Relaxed structures from a DFT study of gaseous IrCl4; name: iridium tetrachloride

They can include metastable forms and fragments. An ion may have rearranged or come apart. Learned potentials proposed many of the starting structures.

The neutral form of IrCl4 (4 Cl and 1 Ir atoms, quartet), relaxed in ωB97X-D3(BJ):
5
pbc="F F F"
Ir 0 0 0
Cl -1.668 1.048 -1.012
Cl -0.227 1.332 1.754
Cl 1.679 -1.037 1.005
Cl 0.216 -1.344 -1.747

The cation of IrCl4 (4 Cl and 1 Ir atoms, charge +1, singlet), relaxed in ωB97X-D3(BJ):
5
pbc="F F F"
Ir 0 -0.001 0
Cl -1.204 -1.447 1.029
Cl -0.614 1.975 0.568
Cl 2.062 -0.284 0.519
Cl -0.243 -0.244 -2.117

The anion of IrCl4 (4 Cl and 1 Ir atoms, charge -1, triplet), relaxed in ωB97X-D3(BJ):
5
pbc="F F F"
Ir 0 0 0.001
Cl -1.721 1.051 -1.046
Cl -0.334 1.286 1.844
Cl 1.722 -1.051 1.046
Cl 0.332 -1.286 -1.844
